Relaxed structures from a DFT study of a free-standing 0.85 nm diameter [010] nanowire of TiSi (Pnma); 14 atoms per repeat

They can include metastable forms, forms that only their symmetry keeps from distorting, and reference structures, such as a clean host or a free molecule. Many lattices were held, and may come from another functional.

A wire (7 Si and 7 Ti atoms), relaxed in PBEsol:
14
Lattice="3.633 0 0 0 19.2 0 0 -9.6 16.6277" pbc="T F F"
Si 2.725 4.693 4.494
Si 0.908 3.274 4.966
Ti 0.908 5.769 6.042
Ti 2.725 7.844 6.523
Ti 2.725 3.332 6.907
Si 2.725 5.685 7.768
Si 0.908 2.11 8.148
Si 0.908 7.306 8.29
Ti 0.908 4.57 9.08
Ti 2.725 2.195 9.788
Ti 2.725 6.878 10.082
Si 2.725 4.516 10.919
Si 0.908 3.141 11.491
Ti 0.908 5.888 11.895

A wire (7 Si and 7 Ti atoms), relaxed in r2SCAN:
14
Lattice="3.633 0 0 0 19.2 0 0 -9.6 16.6277" pbc="T F F"
Si 2.725 4.674 4.474
Si 0.908 3.268 4.857
Ti 0.908 5.761 6.028
Ti 2.725 7.872 6.509
Ti 2.725 3.325 6.881
Si 2.725 5.693 7.76
Si 0.908 2.097 8.147
Si 0.908 7.313 8.284
Ti 0.908 4.579 9.102
Ti 2.725 2.197 9.796
Ti 2.725 6.883 10.1
Si 2.725 4.509 10.971
Si 0.908 3.134 11.537
Ti 0.908 5.895 11.948

A wire (7 Si and 7 Ti atoms, net moment 5.8 μB), relaxed in r2SCAN:
14
Lattice="3.633 0 0 0 19.2 0 0 -9.6 16.6277" pbc="T F F"
Si 2.725 4.701 4.436
Si 0.908 3.29 4.814
Ti 0.908 5.702 6.06
Ti 2.725 7.864 6.502
Ti 2.725 3.318 6.875
Si 2.725 5.675 7.783
Si 0.908 2.099 8.152
Si 0.908 7.327 8.284
Ti 0.908 4.578 9.116
Ti 2.725 2.2 9.817
Ti 2.725 6.888 10.092
Si 2.725 4.503 10.982
Si 0.908 3.131 11.545
Ti 0.908 5.923 11.934
